Relaxed surfaces of Fe2O3 (R-3c)

Miller indices refer to the conventional cell with roughly a = 5.0 Å, c = 13.7 Å. A slab's termination, or an adsorbate's site, needn't be the most stable one. Unless it was free, the lattice is the bulk crystal's, which may come from another functional.

A (01-12) slab (12 Fe and 18 O atoms), relaxed in r2SCAN+rVV10+U:
30
Lattice="5.0381 0 0 0 5.4252 0 0 0 23.7556" pbc="T T F"
O 1.72 0.8 7.12
O 0.798 3.512 7.121
Fe 0.167 1.746 7.524
Fe 2.352 4.459 7.524
O 4.055 0.218 8.104
O 3.502 2.931 8.104
Fe 2.587 1.427 8.92
Fe 4.97 4.14 8.92
O 0.792 2.138 9.362
O 1.726 4.851 9.361
O 3.302 1.27 10.733
O 4.255 3.982 10.733
Fe 0.004 2.056 11.115
Fe 2.515 4.769 11.115
O 0.988 0.56 11.878
O 1.531 3.272 11.878
Fe 2.515 1.776 12.64
Fe 0.004 4.488 12.64
O 4.255 2.562 13.023
O 3.302 5.275 13.023
O 1.727 1.694 14.394
O 0.793 4.406 14.394
Fe 4.97 2.405 14.836
Fe 2.588 5.118 14.836
O 4.056 0.902 15.652
O 3.502 3.614 15.651
Fe 2.352 2.086 16.231
Fe 0.167 4.799 16.231
O 1.721 0.32 16.635
O 0.799 3.033 16.635

A (0001) slab (12 Fe and 18 O atoms), relaxed in r2SCAN+rVV10+U:
30
Lattice="5.0381 0 0 -2.5191 4.3631 0 0 0 27.28" pbc="T T F"
Fe 0 0 7.63
O 1.772 0.061 7.912
O 4.099 1.504 7.912
O 1.686 2.798 7.912
Fe 0 2.909 8.819
Fe 2.519 1.454 9.201
O 0.786 1.554 10.19
O -1.566 2.906 10.19
O 0.78 4.266 10.19
Fe 0 0 11.073
Fe 0 2.909 11.64
O -0.764 1.338 12.498
O 1.743 3.033 12.498
O -0.979 4.356 12.498
Fe 2.519 1.454 13.326
Fe 0 0 13.954
O 3.283 0.117 14.782
O 0.979 1.461 14.782
O 3.295 2.785 14.782
Fe 0 2.909 15.64
Fe 2.519 1.454 16.207
O -0.78 1.551 17.09
O 1.566 2.912 17.09
O -0.786 4.263 17.09
Fe 0 0 18.079
Fe 0 2.909 18.461
O 0.747 1.393 19.368
O -1.686 3.02 19.368
O 0.939 4.313 19.368
Fe 2.519 1.454 19.65

A (10-14) slab (16 Fe and 24 O atoms), relaxed in r2SCAN+rVV10+U:
40
Lattice="5.0381 0 0 0 7.4037 0 0 0 24.935" pbc="T T F"
O 3.576 2.026 7.131
O 0.786 3.298 7.901
O 4.366 6.721 7.895
Fe 4.921 1.263 8.126
Fe 4.995 4.875 8.338
Fe 2.488 2.688 8.456
O 1.703 0.767 8.822
Fe 2.683 6.536 8.781
O 3.218 4.53 8.899
O 4.036 1.833 9.782
O 1.02 5.577 9.772
O 1.728 2.874 10.604
O 3.308 6.641 10.621
Fe 2.502 1.035 10.911
Fe 2.503 4.601 10.872
Fe 5.016 2.464 11.325
Fe 0.021 6.176 11.346
O 0.769 0.536 11.65
O 4.27 4.238 11.603
O 1.546 5.263 12.448
O 3.492 1.594 12.487
O 0.768 2.619 13.332
O 4.269 6.321 13.285
Fe 5.018 0.68 13.589
Fe 0.022 4.393 13.61
Fe 2.536 5.822 14.024
Fe 2.535 2.256 14.063
O 1.73 0.216 14.314
O 3.31 3.983 14.331
O 4.018 1.279 15.163
O 1.002 5.024 15.153
O 1.82 2.327 16.036
O 3.335 6.089 16.113
Fe 2.355 0.321 16.154
Fe 2.55 4.169 16.479
Fe 0.043 1.982 16.597
Fe 0.117 5.594 16.809
O 0.672 0.136 17.04
O 4.252 3.559 17.034
O 1.462 4.831 17.804

A (11-20) slab (20 Fe and 30 O atoms), relaxed in r2SCAN+rVV10+U:
50
Lattice="5.4252 0 0 0.7464 7.366 0 0 0 26.177" pbc="T T F"
O 3.273 5.524 7.162
O 0.868 0.753 7.372
O 4.93 2.929 7.372
Fe 4.627 4.698 8.038
Fe 1.918 6.35 8.038
Fe 4.502 1.141 8.12
Fe 1.296 2.541 8.12
O 1.261 4.417 8.714
O 5.284 6.632 8.714
O 2.899 1.841 8.988
O 0.187 1.841 9.691
O 3.967 4.396 9.834
O 2.578 6.653 9.834
Fe 2.028 4.748 10.508
Fe 4.517 6.301 10.507
Fe 1.714 1.05 10.616
Fe 4.084 2.633 10.616
O 3.624 0.715 11.335
O 2.174 2.968 11.335
O 0.56 5.524 11.521
O 3.272 5.524 12.105
O 0.904 0.718 12.342
O 4.894 2.965 12.342
Fe 4.387 1.075 13.108
Fe 1.411 2.608 13.108
Fe 4.76 4.758 13.069
Fe 1.785 6.291 13.069
O 1.277 4.401 13.835
O 5.268 6.648 13.835
O 2.899 1.842 14.072
O 0.187 1.842 14.656
O 3.997 4.398 14.842
O 2.548 6.651 14.842
Fe 2.087 4.733 15.561
Fe 4.458 6.316 15.561
Fe 1.654 1.065 15.67
Fe 4.144 2.618 15.67
O 3.593 0.713 16.343
O 2.205 2.97 16.343
O 0.56 5.525 16.486
O 3.272 5.525 17.189
O 0.888 0.734 17.463
O 4.911 2.949 17.463
Fe 4.254 1.016 18.139
Fe 1.544 2.668 18.139
Fe 4.876 4.825 18.057
Fe 1.669 6.225 18.057
O 1.241 4.437 18.805
O 5.303 6.613 18.805
O 2.899 1.842 19.015

A (01-12) slab (20 Fe and 30 O atoms), relaxed in r2SCAN+rVV10+U with the first 18 atoms held:
50
Lattice="5.0381 0 0 0 5.4252 0 0 0 31.1216" pbc="T T F"
Fe 2.519 1.779 12.652
Fe 0 4.491 12.652
O 4.269 2.558 13.003
O 3.288 5.271 13.003
O 1.75 1.647 14.436
O 0.769 4.36 14.436
Fe 0 2.427 14.787
Fe 2.519 5.139 14.787
O 4.058 0.933 15.561
O 3.499 3.646 15.561
Fe 2.519 2.152 16.335
Fe 0 4.865 16.335
O 1.75 0.219 16.686
O 0.769 2.931 16.686
O 3.288 2.021 18.119
O 4.269 4.733 18.119
Fe 2.519 0.087 18.47
Fe 0 2.8 18.47
O 1.721 0.801 7.119
O 0.797 3.514 7.12
Fe 0.168 1.747 7.524
Fe 2.351 4.46 7.524
O 4.055 0.22 8.105
O 3.502 2.933 8.105
Fe 2.589 1.429 8.921
Fe 4.968 4.141 8.921
O 0.795 2.14 9.362
O 1.724 4.853 9.362
O 3.298 1.274 10.734
O 4.259 3.986 10.734
Fe 0.005 2.055 11.113
Fe 2.514 4.768 11.113
O 0.984 0.559 11.891
O 1.535 3.271 11.891
O 0.984 1.307 19.231
O 1.535 4.02 19.231
Fe 2.514 2.524 20.008
Fe 0.005 5.236 20.008
O 3.298 0.592 20.388
O 4.259 3.305 20.388
O 1.724 2.438 21.76
O 0.795 5.151 21.76
Fe 2.589 0.437 22.201
Fe 4.969 3.15 22.201
O 4.055 1.646 23.017
O 3.503 4.358 23.017
Fe 0.168 0.119 23.597
Fe 2.351 2.831 23.597
O 1.722 1.065 24.002
O 0.798 3.778 24.002
